Relaxed point defects in MgZn3O4 (Cm)

Each is one defect in a periodic cell, named by the atoms that it adds and removes. Nearby atoms may have rearranged, and its site needn't be the most stable one. Unless it was free, the lattice is the bulk crystal's, which may come from another functional.

Li in place of one Zn atom (LiMg9O36Zn26, charge +1), relaxed in r2SCAN:
72
Lattice="0 -9.7511 0 9.1151 0 4.9305 0.5538 -4.8755 9.8636" pbc="T T T"
Mg 0.005 -6.458 0.032
O 0.117 -8.106 1.081
O 0.077 -4.827 1.123
O 2.75 -3.237 1.487
Zn 1.841 -8.133 2.047
Zn 1.832 -4.903 2.021
Zn 1.806 -1.578 1.984
O 4.66 -8.131 3.56
O 4.597 -4.836 3.566
O 4.585 -1.628 3.56
O 1.504 -8.165 3.976
O 1.496 -4.909 3.995
O 1.456 -1.637 3.957
O 7.373 -6.352 4.087
Zn 0.531 -3.291 4.101
Zn 0.464 -9.746 4.492
Zn 6.388 -7.995 4.455
Zn 0.481 -6.554 4.492
Zn 6.32 -4.812 4.517
Zn 6.171 -1.922 4.555
Mg 3.159 -11.371 4.931
Mg 3.229 -8.143 4.914
Mg 3.211 -4.885 4.959
O 3.297 -9.761 6.009
O 3.331 -6.525 5.994
O 3.224 -3.238 6.037
O 9.154 -1.558 5.966
O 6.061 -8.166 6.372
O 5.996 -1.622 6.426
O 5.964 -4.841 6.453
Zn 5.014 -9.727 6.977
Zn 5.047 -6.538 6.958
Zn 4.969 -3.244 7.025
Zn 1.874 -6.533 7.341
Zn 7.755 -11.34 7.351
Zn 1.885 -9.77 7.381
Zn 7.8 -8.141 7.354
Zn 7.72 -4.902 7.359
Zn 1.934 -3.304 7.508
O 1.965 -11.379 8.525
O 7.843 -9.753 8.492
O 1.958 -8.153 8.492
O 7.866 -6.516 8.463
O 2.113 -4.96 8.508
O 7.832 -3.236 8.486
O 4.727 -12.993 8.945
O 4.725 -9.771 8.916
O 4.765 -6.578 8.892
Zn 3.718 -11.379 9.437
Zn 3.704 -8.149 9.396
Zn 3.84 -4.938 9.443
Mg 0.693 -14.559 9.809
Mg 6.474 -6.554 9.85
Mg 6.446 -9.787 9.865
Mg 0.569 -8.101 9.861
Mg 6.451 -3.289 9.895
O 6.503 -4.935 10.894
O 6.552 -11.406 10.973
O 6.535 -8.173 10.958
O 9.275 -6.594 11.335
O 3.373 -11.377 11.381
O 9.245 -9.858 11.367
O 3.379 -4.873 11.37
Li 8.175 -5.143 11.719
Zn 8.292 -8.171 11.872
Zn 8.198 -11.36 12.026
O 8.992 -13.238 12.223
Zn 5.065 -8.128 12.244
Zn 5.11 -11.362 12.322
Zn 5.168 -4.864 12.272
O 8.376 -13.995 13.4
O 7.958 -8.097 13.836

Li in place of one Zn atom (LiMg20O80Zn59, charge -1), relaxed in r2SCAN:
160
Lattice="8.5613 -8.1259 -4.9331 -8.5613 -8.1259 4.9331 -6.446 6.5007 -9.8628" pbc="T T T"
Zn 0.811 -3.217 -12.31
O 0.845 -4.887 -11.228
O 0.842 -1.623 -11.227
O -2.276 -4.881 -10.803
O 3.611 -3.258 -10.807
O -2.27 -1.623 -10.787
O -2.279 1.632 -10.807
Zn -3.284 -6.506 -10.304
Zn 2.612 -4.83 -10.314
Zn -3.265 -3.249 -10.295
Zn -3.27 0.002 -10.297
Zn -3.288 3.255 -10.307
Mg -6.443 -9.75 -9.856
Mg -6.441 -6.5 -9.859
Mg -0.548 -4.88 -9.854
Mg -6.432 -3.251 -9.856
Mg -0.512 -1.625 -9.855
Mg -6.438 0 -9.859
Mg -6.443 3.251 -9.859
O -6.364 -8.122 -8.791
O -0.476 -6.51 -8.77
O -6.358 -4.874 -8.777
O -0.479 -3.26 -8.772
O -6.357 -1.624 -8.776
O -0.48 0.011 -8.774
O -6.36 1.623 -8.78
O -6.365 4.873 -8.791
O -3.646 -9.752 -8.375
O -3.649 -6.51 -8.366
O 2.241 -4.888 -8.356
O -3.65 -3.256 -8.351
O -3.65 0.005 -8.353
O -3.652 3.259 -8.369
Zn -4.652 -8.144 -7.775
Zn 1.26 -6.501 -7.812
Zn -4.63 -4.891 -7.805
Zn 1.283 -3.226 -7.842
Zn -4.626 -1.624 -7.808
Zn -4.63 1.639 -7.806
Zn -1.909 -9.753 -7.415
Zn -7.751 -8.156 -7.379
Zn -1.906 -6.514 -7.411
Zn -7.78 -4.878 -7.416
Zn 3.997 -4.869 -7.425
Zn -1.89 -3.256 -7.414
Zn -7.784 -1.625 -7.419
Zn -1.889 0.002 -7.416
Zn -7.778 1.628 -7.414
O -1.813 -8.134 -6.284
O -7.716 -6.488 -6.295
O 4.085 -6.498 -6.296
O -1.823 -4.885 -6.29
O -7.713 -3.246 -6.294
O -1.822 -1.626 -6.293
O -7.712 -0.004 -6.292
O -1.826 1.632 -6.294
O 0.955 -9.751 -5.862
O -4.949 -8.119 -5.874
O 0.951 -6.507 -5.863
O -4.959 -4.875 -5.865
O 0.938 -3.258 -5.877
O -10.842 -3.248 -5.882
O -4.954 -1.626 -5.865
O -10.841 -0.004 -5.88
O -4.961 1.624 -5.867
Li -5.968 -9.75 -5.382
Zn -0.064 -8.13 -5.369
Zn -5.949 -6.548 -5.382
Zn 5.842 -6.495 -5.368
Zn -0.063 -4.88 -5.382
Zn -5.96 -3.257 -5.374
Zn -11.855 -1.627 -5.377
Zn -0.058 -1.627 -5.391
Zn -5.958 0.004 -5.371
Mg -3.259 -11.361 -4.936
Mg 2.685 -9.748 -4.92
Mg -3.259 -8.141 -4.936
Mg -9.111 -6.496 -4.925
Mg 2.683 -6.502 -4.924
Mg -3.233 -4.886 -4.926
Mg 2.67 -3.251 -4.943
Mg -9.121 -3.247 -4.929
Mg -3.225 -1.626 -4.926
Mg -9.12 -0.003 -4.927
Mg -3.234 1.635 -4.928
O -3.134 -12.995 -3.845
O 2.768 -11.377 -3.845
O -3.115 -9.751 -3.834
O 2.78 -8.124 -3.837
O -3.134 -6.508 -3.842
O -9.04 -4.867 -3.841
O 2.761 -4.872 -3.849
O -3.14 -3.254 -3.846
O -9.034 -1.626 -3.84
O -3.139 0.003 -3.848
O -0.402 -11.372 -3.421
O -6.325 -9.752 -3.43
O 5.485 -9.755 -3.428
O -0.398 -8.125 -3.418
O -6.323 -6.49 -3.424
O 5.484 -6.491 -3.429
O -0.417 -4.881 -3.429
O -6.317 -3.247 -3.423
O -0.426 -1.625 -3.437
O -6.314 -0.004 -3.421
Zn -1.404 -12.99 -2.889
Zn 4.507 -11.372 -2.882
Zn -1.4 -9.748 -2.883
Zn -7.28 -8.152 -2.911
Zn 4.525 -8.122 -2.866
Zn -1.404 -6.509 -2.888
Zn -7.305 -4.877 -2.882
Zn 4.502 -4.873 -2.886
Zn -1.402 -3.255 -2.89
Zn -7.303 -1.625 -2.875
Zn -1.403 0.005 -2.889
Zn -13.215 -3.234 -2.842
Zn 1.348 -11.371 -2.482
Zn -4.598 -9.751 -2.536
Zn 1.355 -8.123 -2.481
Zn -4.569 -6.509 -2.494
Zn -10.469 -4.865 -2.482
Zn 1.34 -4.876 -2.489
Zn -4.561 -3.251 -2.484
Zn 1.329 -1.626 -2.495
Zn -4.556 0.003 -2.481
O 1.412 -13.002 -1.368
O -4.481 -11.372 -1.37
O 1.425 -9.748 -1.357
O -4.483 -8.13 -1.369
O 1.419 -6.497 -1.359
O -4.484 -4.879 -1.366
O -10.377 -3.247 -1.353
O 1.406 -3.249 -1.371
O -4.475 -1.625 -1.362
O -1.719 -12.995 -0.945
O -1.71 -9.749 -0.935
O -7.625 -8.121 -0.947
O -1.719 -6.505 -0.941
O -7.619 -4.871 -0.935
O -1.723 -3.256 -0.947
O -1.723 0.002 -0.947
Zn -2.731 -11.37 -0.456
Zn -2.735 -8.133 -0.457
Zn -8.628 -6.501 -0.452
Zn -2.729 -4.881 -0.45
Zn -8.628 -3.246 -0.438
Zn -2.718 -1.625 -0.434
Mg -5.896 -8.127 -0.012
Mg -5.89 -4.873 0.003
O -5.811 -9.751 1.075
O -5.807 -6.503 1.078
O -3.087 -11.368 1.495
O -3.088 -8.126 1.496
O -8.983 -6.495 1.5
O -3.087 -4.882 1.498
Zn -4.077 -9.75 2.038
Zn -4.075 -6.503 2.041
Zn -7.23 -6.499 2.441
O -7.158 -8.126 3.558
